Relaxed structures from a DFT study of CoCp(CO)2 adsorbed on Ru(0001), with a quarter layer of O in hcp hollows (2×2)

They can include metastable forms and reference structures, such as a clean host or a free molecule. Learned potentials proposed many of the starting structures, and made any amorphous part.

A slab (C7CoH5O6Ru64), relaxed in r2SCAN+rVV10 with the first 32 atoms held:
83
Lattice="10.788 0 0 -5.394 9.3427 0 0 0 28" pbc="T T F"
Ru 0 1.557 5
Ru 2.697 1.557 5
Ru 5.394 1.557 5
Ru 8.091 1.557 5
Ru -1.349 3.893 5
Ru 1.349 3.893 5
Ru 4.045 3.893 5
Ru 6.743 3.893 5
Ru -2.697 6.229 5
Ru 0 6.229 5
Ru 2.697 6.229 5
Ru 5.394 6.229 5
Ru -4.045 8.564 5
Ru -1.349 8.564 5
Ru 1.349 8.564 5
Ru 4.045 8.564 5
Ru 1.349 0.779 7.126
Ru 4.045 0.779 7.126
Ru 6.743 0.779 7.126
Ru 9.44 0.779 7.126
Ru 0 3.114 7.126
Ru 2.697 3.114 7.126
Ru 5.394 3.114 7.126
Ru 8.091 3.114 7.126
Ru -1.349 5.45 7.126
Ru 1.349 5.45 7.126
Ru 4.045 5.45 7.126
Ru 6.743 5.45 7.126
Ru -2.697 7.786 7.126
Ru 0 7.786 7.126
Ru 2.697 7.786 7.126
Ru 5.394 7.786 7.126
Ru 0.021 1.545 9.244
Ru 5.403 1.555 9.214
Ru -2.691 6.222 9.214
Ru 2.7 6.227 9.211
Ru 2.701 1.513 9.264
Ru 8.093 1.524 9.256
Ru -1.318 3.908 9.256
Ru 1.322 3.91 9.26
Ru 4.069 3.906 9.262
Ru 6.717 3.908 9.254
Ru 0.005 6.205 9.266
Ru 5.395 6.201 9.261
Ru -4.005 8.585 9.264
Ru -1.388 8.588 9.264
Ru 1.371 8.572 9.267
Ru 4.017 8.58 9.259
Ru 8.09 3.115 11.248
Ru 6.825 0.729 11.348
Ru 9.339 0.757 11.349
Ru -0.03 3.212 11.349
Ru 2.696 3.151 11.281
Ru 5.414 3.216 11.334
Ru -1.263 5.403 11.348
Ru 4.127 5.403 11.344
Ru 6.668 5.385 11.335
Ru -0.015 7.795 11.27
Ru 5.358 7.768 11.279
Ru 4.038 0.748 11.442
Ru 1.268 5.417 11.352
Ru -2.675 7.808 11.433
Ru 2.684 7.873 11.353
Ru 1.353 0.776 11.559
O 5.529 1.64 12.518
O -2.694 6.079 12.521
O 2.708 6.222 12.488
O -0.191 1.669 12.572
C 2.76 1.647 12.89
C -4.115 8.471 12.877
O 2.794 2.771 13.417
O 5.717 7.889 13.417
Co -2.557 9.243 13.595
H -0.579 7.284 14.198
H 5.393 0.549 14.612
C -1.228 8.023 14.647
C 4.478 0.047 14.885
H -3.114 6.878 14.97
C -2.567 7.8 15.08
C 3.332 0.664 15.469
C -3.08 9.028 15.593
H 3.239 1.711 15.71
H -4.084 9.19 15.956

A slab (C7CoH5O6Ru64), relaxed in r2SCAN+rVV10 with the first 32 atoms held:
83
Lattice="10.788 0 0 -5.394 9.3427 0 0 0 28" pbc="T T F"
Ru 0 1.557 5
Ru 2.697 1.557 5
Ru 5.394 1.557 5
Ru 8.091 1.557 5
Ru -1.349 3.893 5
Ru 1.349 3.893 5
Ru 4.045 3.893 5
Ru 6.743 3.893 5
Ru -2.697 6.229 5
Ru 0 6.229 5
Ru 2.697 6.229 5
Ru 5.394 6.229 5
Ru -4.045 8.564 5
Ru -1.349 8.564 5
Ru 1.349 8.564 5
Ru 4.045 8.564 5
Ru 1.349 0.779 7.126
Ru 4.045 0.779 7.126
Ru 6.743 0.779 7.126
Ru 9.44 0.779 7.126
Ru 0 3.114 7.126
Ru 2.697 3.114 7.126
Ru 5.394 3.114 7.126
Ru 8.091 3.114 7.126
Ru -1.349 5.45 7.126
Ru 1.349 5.45 7.126
Ru 4.045 5.45 7.126
Ru 6.743 5.45 7.126
Ru -2.697 7.786 7.126
Ru 0 7.786 7.126
Ru 2.697 7.786 7.126
Ru 5.394 7.786 7.126
Ru 0.021 1.545 9.244
Ru 5.402 1.555 9.214
Ru -2.691 6.223 9.214
Ru 2.7 6.227 9.21
Ru 2.7 1.512 9.264
Ru 8.093 1.524 9.256
Ru -1.318 3.908 9.256
Ru 1.322 3.91 9.26
Ru 4.069 3.906 9.261
Ru 6.717 3.908 9.254
Ru 0.005 6.205 9.266
Ru 5.395 6.201 9.26
Ru -4.005 8.585 9.264
Ru -1.389 8.588 9.265
Ru 1.371 8.571 9.267
Ru 4.017 8.58 9.259
Ru 8.09 3.115 11.248
Ru 6.826 0.728 11.348
Ru 9.34 0.757 11.349
Ru -0.03 3.212 11.349
Ru 2.696 3.151 11.28
Ru 5.414 3.216 11.334
Ru -1.263 5.403 11.348
Ru 4.127 5.403 11.344
Ru 6.667 5.384 11.335
Ru -0.015 7.795 11.271
Ru 5.357 7.767 11.279
Ru 4.037 0.747 11.442
Ru 1.268 5.417 11.352
Ru -2.675 7.809 11.434
Ru 2.685 7.873 11.352
Ru 1.352 0.777 11.559
O 5.529 1.638 12.517
O -2.693 6.079 12.52
O 2.708 6.222 12.488
O -0.192 1.669 12.572
C 2.759 1.65 12.887
C -4.116 8.468 12.874
O 2.794 2.774 13.416
O 5.719 7.882 13.416
Co -2.567 9.251 13.599
H -0.465 7.437 14.228
H 5.29 0.73 14.695
C -1.183 8.115 14.668
C 4.41 0.155 14.939
H -2.984 6.824 14.917
C -2.511 7.782 15.06
C 3.205 0.671 15.501
C -3.131 8.958 15.578
H 3.026 1.703 15.757
H -4.155 9.036 15.908

A slab (C7CoH5O6Ru64), relaxed in rev-vdW-DF2 with the first 32 atoms held:
83
Lattice="10.8452 0 0 -5.4226 9.3922 0 0 0 28.1484" pbc="T T F"
Ru 0 1.565 5.027
Ru 2.711 1.565 5.027
Ru 5.423 1.565 5.027
Ru 8.134 1.565 5.027
Ru -1.356 3.914 5.027
Ru 1.356 3.914 5.027
Ru 4.066 3.914 5.027
Ru 6.779 3.914 5.027
Ru -2.711 6.262 5.027
Ru 0 6.262 5.027
Ru 2.711 6.262 5.027
Ru 5.423 6.262 5.027
Ru -4.066 8.609 5.027
Ru -1.356 8.609 5.027
Ru 1.356 8.609 5.027
Ru 4.066 8.609 5.027
Ru 1.356 0.783 7.164
Ru 4.066 0.783 7.164
Ru 6.779 0.783 7.164
Ru 9.49 0.783 7.164
Ru 0 3.131 7.164
Ru 2.711 3.131 7.164
Ru 5.423 3.131 7.164
Ru 8.134 3.131 7.164
Ru -1.356 5.479 7.164
Ru 1.356 5.479 7.164
Ru 4.066 5.479 7.164
Ru 6.779 5.479 7.164
Ru -2.711 7.827 7.164
Ru 0 7.827 7.164
Ru 2.711 7.827 7.164
Ru 5.423 7.827 7.164
Ru 2.714 1.522 9.313
Ru 8.136 1.533 9.304
Ru 0.021 1.553 9.293
Ru 5.431 1.563 9.265
Ru -1.327 3.927 9.303
Ru 1.33 3.93 9.307
Ru 4.09 3.926 9.309
Ru 6.753 3.927 9.301
Ru 0.005 6.241 9.313
Ru 5.422 6.236 9.31
Ru -2.705 6.256 9.265
Ru 2.714 6.26 9.26
Ru -4.029 8.628 9.312
Ru -1.394 8.632 9.312
Ru 1.377 8.617 9.313
Ru 4.041 8.624 9.308
Ru 8.132 3.132 11.31
Ru 2.708 3.172 11.341
Ru -0.015 7.835 11.332
Ru 5.388 7.81 11.343
Ru 6.859 0.733 11.408
Ru 9.393 0.762 11.409
Ru -0.031 3.225 11.408
Ru 5.441 3.226 11.395
Ru -1.273 5.434 11.407
Ru 1.275 5.449 11.411
Ru 4.147 5.432 11.403
Ru 6.702 5.413 11.393
Ru 2.699 7.911 11.411
Ru 4.061 0.754 11.493
Ru -2.688 7.846 11.5
Ru 1.361 0.779 11.616
O 5.556 1.639 12.588
O -0.19 1.675 12.64
O -2.714 6.101 12.586
O 2.721 6.256 12.554
C 2.758 1.669 12.942
C -4.114 8.512 12.952
O 2.781 2.796 13.486
O 5.766 7.92 13.485
Co -2.555 9.317 13.662
H 0.123 8.5 14.29
H -1.914 6.756 14.722
C -0.844 8.732 14.733
H 4.698 1.559 15.033
C -1.904 7.811 14.983
C 4.139 0.634 15.151
C -2.994 8.538 15.56
C 2.81 0.512 15.669
H -3.966 8.123 15.813
H 2.189 1.328 16.028

A slab (C7CoH5O6Ru64), relaxed in vdW-DF2 with the first 32 atoms held:
83
Lattice="11.1785 0 0 -5.5893 9.6809 0 0 0 29.0136" pbc="T T F"
Ru 0 1.613 5.181
Ru 2.795 1.613 5.181
Ru 5.589 1.613 5.181
Ru 8.384 1.613 5.181
Ru -1.398 4.034 5.181
Ru 1.398 4.034 5.181
Ru 4.191 4.034 5.181
Ru 6.987 4.034 5.181
Ru -2.795 6.455 5.181
Ru 0 6.455 5.181
Ru 2.795 6.455 5.181
Ru 5.589 6.455 5.181
Ru -4.191 8.874 5.181
Ru -1.398 8.874 5.181
Ru 1.398 8.874 5.181
Ru 4.191 8.874 5.181
Ru 1.398 0.807 7.384
Ru 4.191 0.807 7.384
Ru 6.987 0.807 7.384
Ru 9.782 0.807 7.384
Ru 0 3.227 7.384
Ru 2.795 3.227 7.384
Ru 5.589 3.227 7.384
Ru 8.384 3.227 7.384
Ru -1.398 5.647 7.384
Ru 1.398 5.647 7.384
Ru 4.191 5.647 7.384
Ru 6.987 5.647 7.384
Ru -2.795 8.068 7.384
Ru 0 8.068 7.384
Ru 2.795 8.068 7.384
Ru 5.589 8.068 7.384
Ru 5.595 1.609 9.547
Ru -2.788 6.451 9.547
Ru 2.798 6.452 9.537
Ru 0.025 1.599 9.577
Ru 2.799 1.564 9.597
Ru 8.386 1.576 9.59
Ru -1.363 4.051 9.59
Ru 1.366 4.055 9.597
Ru 4.218 4.052 9.6
Ru 6.957 4.051 9.587
Ru 0.006 6.425 9.601
Ru 5.587 6.422 9.599
Ru -4.147 8.896 9.598
Ru -1.443 8.901 9.593
Ru 1.425 8.883 9.602
Ru 4.158 8.891 9.596
Ru 8.382 3.228 11.644
Ru 2.791 3.265 11.673
Ru 5.61 3.34 11.747
Ru 6.901 5.574 11.748
Ru -0.017 8.078 11.664
Ru 5.553 8.052 11.673
Ru 7.081 0.749 11.761
Ru 9.665 0.779 11.762
Ru -0.033 3.342 11.762
Ru -1.3 5.594 11.761
Ru 1.304 5.608 11.767
Ru 4.287 5.593 11.759
Ru 2.781 8.169 11.767
Ru 4.169 0.768 11.855
Ru -2.772 8.107 11.851
Ru 1.414 0.797 11.986
O 5.728 1.69 12.93
O -2.789 6.301 12.931
O 2.803 6.449 12.896
O -0.201 1.731 12.982
C 2.855 1.676 13.408
C -4.229 8.798 13.405
O 2.891 2.807 13.912
O 5.99 8.203 13.913
Co -2.645 9.586 14.129
H -0.339 7.905 14.788
C -1.11 8.507 15.245
H 5.398 0.867 15.324
H -2.796 7.056 15.491
C 4.567 0.219 15.552
C -2.407 8.05 15.641
C 3.327 0.618 16.154
C -3.115 9.161 16.212
H 3.073 1.619 16.463
H -4.129 9.141 16.576
